Relaxed crystal structures

Hf2Ag (I4/mmm), relaxed in PBEsol:
{"group": "I4/mmm", "cell": {"a": 3.18, "c": 11.82}, "sites": [["Hf", "4e", 0, 0, 0.3355], ["Ag", "2a", 0, 0, 0]]}
